Crystal record: AgGaP2Se2S4 (P1)

AgGaP2Se2S4 was built from AgGaP2S6 (C2; itself a constructed crystal) by replacing 33.3% of the S by Se in an ordered pattern.

We optimised the atoms and lattice with plane-wave r2SCAN+D3(BJ) in our DFT code. For comparison we relaxed it with the hybrid HSE06+D3(BJ) (our DFT code) and rVV10 (our DFT code).

Computing times, on virtual CPUs of a shared AMD EPYC server
Method | k-points | One run
r2SCAN+D3(BJ) (our DFT code) | 5×5×4 | 2 min on 1 CPU
rVV10 (our DFT code) | 5×5×4 | 92 s on 1 CPU
r2SCAN+D3(BJ) (our DFT code, second run) | 5×5×4 | 75 s on 1 CPU
HLE17 (VASP) | 5×5×4 | not given
HSE06+D3(BJ) (our DFT code) | 3×3×3 | 91 s on 1 CPU
One run is the wall time to compute the 10-atom cell from scratch, at fixed geometry with those k-points, plus any analysis of its bands, orbitals and charges, which differs between methods. Semilocal runs correct the energies, forces and stresses of HSE06+D3(BJ) (our DFT code) for a coarse k-mesh, and a single run's time leaves them out.

The formation energy's elemental references include orthorhombic P and the S8 molecule. HSE06+D3(BJ) (our DFT code): In tests on layered crystals, this functional made a layer's own lattice about 1% too small, and put the layers about 3% too close. The HSE06+D3(BJ) k-mesh is coarse, which can put its gap about 0.05 eV off.

The crystal is triclinic (P1). Its primitive cell in fractional coordinates:
a, b, c = 6.164, 6.146, 6.879 Å; α, β, γ = 98.2°, 98.69°, 120.11°
P 0.7259 0.3778 0.1687
P 0.6034 0.2682 0.8307
Se 0.7219 0.7325 0.2649
Se 0.9344 0.5643 0.7401
S 0.281 0.2829 0.7517
S 0.5502 0.9106 0.751
S 0.0877 0.44 0.2449
S 0.446 0.0715 0.2475
Ga 0.3373 0.6648 0.0007
Ag 0.0011 0.9984 0.9998

Property | r2SCAN+D3(BJ) | HSE06+D3(BJ) | rVV10
Band gap (eV) | 1.14 | 1.79 | 0.45
Formation energy (eV/atom) | −0.402 | −0.420 | −0.320
Volume per atom (Å³) | 21.54 | 20.57 | 22.46
Bulk modulus (GPa) | n/a | 38 | 32
Harmonic-mean electron mass (m_e) | 0.313 | 0.300 | 0.234
Harmonic-mean hole mass (m_e) | n/a | 0.69 | 0.75

In r2SCAN+D3(BJ) the gap is indirect; the valence edge is mainly S p, Se p and Ag d.

At 0 K, r2SCAN+D3(BJ) finds no imaginary vibration at the zone centre. Its r2SCAN+D3(BJ) energy of mixing from AgGaP2S6 and AgGaP2Se6 in the C2 structure is +3 meV/atom.